Relaxed structures: LaSb2As3

Biaxial strain was applied to LaSb2As3 in the (10-10) plane. Positive strain is tensile. Indices refer to the conventional cell of the ordered crystal (P-6m2). The atoms and the rest of the lattice relaxed, so that the only stress is the imposed one.

LaSb2As3 (P-6m2), relaxed in LDA (CP2K):
{"group": "P-6m2", "cell": {"a": 4.078, "c": 10.543}, "sites": [["As", "1a", 0, 0, 0], ["As", "2h", "1/3", "2/3", 0.319], ["La", "1f", "2/3", "1/3", 0.5], ["Sb", "2i", "2/3", "1/3", 0.1653]]}

LaSb2As3 (P-6m2), -0.75% biaxial strain in the (10-10) plane, relaxed in r2SCAN (VASP):
{"group": "Amm2", "cell": {"a": 10.615, "b": 4.109, "c": 7.227}, "sites": [["As", "2a", 0, 0, 0.998], ["As", "4c", 0.3188, 0, 0.3344], ["La", "2b", 0.5, 0, 0.6652], ["Sb", "4c", 0.1643, 0, 0.6673]]}

LaSb2As3 (P-6m2), -0.75% biaxial strain in the (10-10) plane, relaxed in PBE (VASP):
{"group": "Amm2", "cell": {"a": 10.633, "b": 4.137, "c": 7.277}, "sites": [["As", "2a", 0, 0, 0.998], ["As", "4c", 0.3197, 0, 0.3347], ["La", "2b", 0.5, 0, 0.6655], ["Sb", "4c", 0.1644, 0, 0.6669]]}

LaSb2As3 (P-6m2), -0.75% biaxial strain in the (10-10) plane, relaxed in LDA (CP2K):
{"group": "Amm2", "cell": {"a": 10.463, "b": 4.047, "c": 7.126}, "sites": [["As", "2a", 0, 0, 0.9978], ["As", "4c", 0.3188, 0, 0.3349], ["La", "2b", 0.5, 0, 0.6655], ["Sb", "4c", 0.1654, 0, 0.6668]]}

LaSb2As3 (P-6m2), +0.75% biaxial strain in the (10-10) plane, relaxed in r2SCAN (VASP):
{"group": "Amm2", "cell": {"a": 10.776, "b": 4.171, "c": 7.12}, "sites": [["As", "2a", 0, 0, 0.0018], ["As", "4c", 0.3192, 0, 0.3322], ["La", "2b", 0.5, 0, 0.6677], ["Sb", "4c", 0.1641, 0, 0.6663]]}

LaSb2As3 (P-6m2), +0.75% biaxial strain in the (10-10) plane, relaxed in PBE (VASP):
{"group": "Amm2", "cell": {"a": 10.793, "b": 4.199, "c": 7.162}, "sites": [["As", "2a", 0, 0, 0.0019], ["As", "4c", 0.32, 0, 0.332], ["La", "2b", 0.5, 0, 0.6677], ["Sb", "4c", 0.1642, 0, 0.6665]]}

LaSb2As3 (P-6m2), +0.75% biaxial strain in the (10-10) plane, relaxed in LDA (CP2K):
{"group": "Amm2", "cell": {"a": 10.621, "b": 4.108, "c": 7.003}, "sites": [["As", "2a", 0, 0, 0.0021], ["As", "4c", 0.3191, 0, 0.3319], ["La", "2b", 0.5, 0, 0.6678], ["Sb", "4c", 0.1652, 0, 0.6665]]}

LaSb2As3 (P-6m2), +1.5% biaxial strain in the (10-10) plane, relaxed in r2SCAN (VASP):
{"group": "Amm2", "cell": {"a": 10.856, "b": 4.202, "c": 7.071}, "sites": [["As", "2a", 0, 0, 0.9965], ["As", "4c", 0.3194, 0, 0.6689], ["La", "2b", 0.5, 0, 0.3315], ["Sb", "4c", 0.164, 0, 0.3337]]}

LaSb2As3 (P-6m2), +1.5% biaxial strain in the (10-10) plane, relaxed in PBE (VASP):
{"group": "Amm2", "cell": {"a": 10.874, "b": 4.231, "c": 7.11}, "sites": [["As", "2a", 0, 0, 0.9964], ["As", "4c", 0.3202, 0, 0.6693], ["La", "2b", 0.5, 0, 0.3314], ["Sb", "4c", 0.1642, 0, 0.3334]]}

LaSb2As3 (P-6m2), +1.5% biaxial strain in the (10-10) plane, relaxed in LDA (CP2K):
{"group": "Amm2", "cell": {"a": 10.7, "b": 4.139, "c": 6.947}, "sites": [["As", "2a", 0, 0, 0.9959], ["As", "4c", 0.3193, 0, 0.6696], ["La", "2b", 0.5, 0, 0.3313], ["Sb", "4c", 0.1651, 0, 0.3335]]}

LaSb2As3 (P-6m2), +1.5% biaxial strain in the (10-10) plane, other dimensions held, relaxed in r2SCAN (VASP):
{"group": "Amm2", "cell": {"a": 10.856, "b": 4.202, "c": 7.17}, "sites": [["As", "2a", 0, 0, 0.9983], ["As", "4c", 0.3196, 0, 0.6676], ["La", "2b", 0.5, 0, 0.3322], ["Sb", "4c", 0.164, 0, 0.3338]]}

LaSb2As3 (P-6m2), +1.5% biaxial strain in the (10-10) plane, other dimensions held, relaxed in PBE (VASP):
{"group": "Amm2", "cell": {"a": 10.874, "b": 4.231, "c": 7.219}, "sites": [["As", "2a", 0, 0, 0.9983], ["As", "4c", 0.3203, 0, 0.6678], ["La", "2b", 0.5, 0, 0.3324], ["Sb", "4c", 0.1641, 0, 0.3334]]}

LaSb2As3 (P-6m2), +1.5% biaxial strain in the (10-10) plane, other dimensions held, relaxed in LDA (CP2K):
{"group": "Amm2", "cell": {"a": 10.7, "b": 4.139, "c": 7.063}, "sites": [["As", "2a", 0, 0, 0.9982], ["As", "4c", 0.3196, 0, 0.6679], ["La", "2b", 0.5, 0, 0.3323], ["Sb", "4c", 0.1651, 0, 0.3335]]}
